Relaxed structures: InAs0.375P0.625/Ge0.875Sn0.125 on In0.375Ga0.625As(110)

Each layer is strained to the substrate's lattice, and an alloy is one quasirandom cell.

Bulk Ge0.875Sn0.125, strained in its (110) plane (28 Ge and 4 Sn atoms), relaxed in r2SCAN+rVV10:
32
Lattice="8.2222 0 0 0 11.628 0 0 0 8.1336" pbc="T T T"
Ge 6.152 4.338 1.035
Ge 4.114 5.763 1.037
Ge 2.077 10.181 1.039
Ge 0.002 11.625 1.036
Ge 4.117 0.016 1.052
Ge 2.069 4.307 1.052
Ge 8.219 5.683 1.112
Ge 6.158 10.281 1.115
Ge 4.123 1.481 3.02
Ge 8.208 1.481 3.021
Ge 2.069 2.807 2.969
Ge 6.146 2.906 3.032
Ge 4.14 7.274 3.021
Ge 8.189 7.262 3.008
Ge 2.053 8.636 2.971
Ge 6.165 8.752 3.026
Ge 8.138 5.788 4.971
Ge 6.154 10.292 4.974
Ge 4.179 0.117 5.052
Ge 8.155 0.096 5.067
Sn 2.064 4.325 5.056
Ge 6.144 4.35 5.066
Ge 4.177 5.866 5.071
Sn 2.071 10.195 5.073
Ge 4.139 1.459 7.149
Ge 8.191 1.458 7.149
Ge 6.165 2.927 7.136
Sn 0.054 7.194 7.142
Sn 6.091 8.828 7.123
Ge 2.053 2.829 7.203
Ge 4.075 7.2 7.153
Ge 2.151 8.704 7.208

A superlattice of the two layers (12 As, 56 Ge, 32 In, 20 P and 8 Sn atoms), relaxed in r2SCAN:
128
Lattice="8.2222 0 0 0 11.628 0 0 0 33.4466" pbc="T T T"
P 6.141 4.18 1.016
In 4.152 5.764 1.047
P 2.084 10.016 1.026
In 0.018 11.539 0.988
In 4.108 11.579 1.018
As 2.083 4.155 1.084
In 8.182 5.667 1.186
P 6.159 10.109 1.193
In 2.064 8.551 3.144
In 6.161 2.768 3.15
P 4.127 7.086 3.235
As 0 1.215 3.256
As 4.118 1.209 3.299
In 2.066 2.745 3.279
P 8.214 7.094 3.289
In 6.166 8.587 3.255
As 2.056 4.211 5.418
As 6.173 4.178 5.364
In 4.126 5.756 5.415
As 2.054 9.935 5.378
P 6.173 9.937 5.424
In 8.214 5.762 5.455
In 4.159 11.439 5.49
In 8.179 11.456 5.465
In 2.058 2.688 7.535
P 4.128 1.24 7.585
P 8.208 1.24 7.575
In 6.168 2.739 7.56
P 4.131 7.092 7.578
P 8.207 7.097 7.605
In 2.058 8.524 7.574
In 6.168 8.572 7.562
As 2.058 4.187 9.667
P 6.167 4.187 9.652
In 4.158 5.702 9.71
In 8.178 5.697 9.722
P 2.057 9.967 9.656
P 6.167 9.966 9.679
In 4.114 11.429 9.68
In 8.221 11.429 9.674
In 2.057 2.751 11.822
In 6.165 2.81 11.768
P 4.13 7.101 11.85
P 8.204 7.105 11.848
In 2.057 8.547 11.756
In 6.165 8.605 11.825
As 4.131 1.223 11.87
As 8.202 1.223 11.869
As 2.056 4.189 13.976
As 6.164 4.179 13.984
In 8.219 5.749 14.011
In 4.112 5.754 14.028
As 2.055 9.945 13.962
P 6.165 9.951 13.986
In 4.151 11.464 14.091
In 8.181 11.464 14.094
P 4.107 1.289 16.211
P 8.221 1.29 16.217
In 2.054 2.82 16.194
In 6.164 2.808 16.217
P 4.111 7.13 16.208
P 8.217 7.129 16.175
In 2.052 8.634 16.211
In 6.165 8.642 16.16
Ge 4.123 0.056 18.221
Ge 8.203 0.068 18.236
Ge 2.048 4.521 18.18
Ge 6.167 4.5 18.211
Ge 4.125 5.895 18.22
Ge 8.201 5.906 18.183
Ge 2.049 10.306 18.215
Ge 6.166 10.298 18.172
Ge 4.133 1.655 20.112
Ge 2.059 2.988 20.082
Ge 8.181 7.456 20.121
Ge 8.192 1.656 20.151
Ge 6.152 3.098 20.211
Ge 4.141 7.454 20.171
Ge 2.051 8.806 20.157
Ge 6.159 8.93 20.19
Ge 8.142 5.933 22.061
Ge 6.144 10.478 22.127
Ge 4.17 0.306 22.168
Ge 8.154 0.272 22.2
Sn 2.068 4.466 22.205
Ge 6.139 4.513 22.245
Ge 4.171 6.024 22.206
Sn 2.071 10.371 22.246
Sn 0.057 7.356 24.236
Ge 4.138 1.631 24.277
Ge 8.189 1.627 24.285
Ge 6.164 3.097 24.307
Ge 4.071 7.369 24.283
Sn 6.091 8.996 24.27
Ge 2.05 2.997 24.368
Ge 2.149 8.874 24.375
Ge 4.118 0.18 26.305
Ge 8.221 0.164 26.297
Ge 2.066 4.486 26.343
Ge 6.151 4.514 26.333
Ge 4.113 5.936 26.301
Ge 2.073 10.35 26.341
Ge 8.217 5.865 26.364
Ge 6.158 10.44 26.411
Ge 4.123 1.653 28.262
Ge 8.209 1.656 28.266
Ge 2.07 2.986 28.266
Ge 6.147 3.076 28.329
Ge 4.138 7.441 28.282
Ge 8.191 7.433 28.271
Ge 2.054 8.807 28.281
Ge 6.164 8.915 28.335
Ge 8.137 5.963 30.235
Ge 4.18 0.288 30.284
Ge 8.151 0.271 30.296
Ge 4.183 6.043 30.326
Ge 6.153 10.472 30.284
Sn 2.066 4.508 30.365
Ge 6.146 4.53 30.364
Sn 2.067 10.377 30.387
Ge 4.154 1.57 32.383
Ge 8.18 1.566 32.383
Ge 2.054 2.891 32.436
Ge 6.168 3.032 32.394
Sn 0.05 7.297 32.443
Ge 4.088 7.342 32.406
Sn 6.108 8.945 32.413
Ge 2.145 8.794 32.474
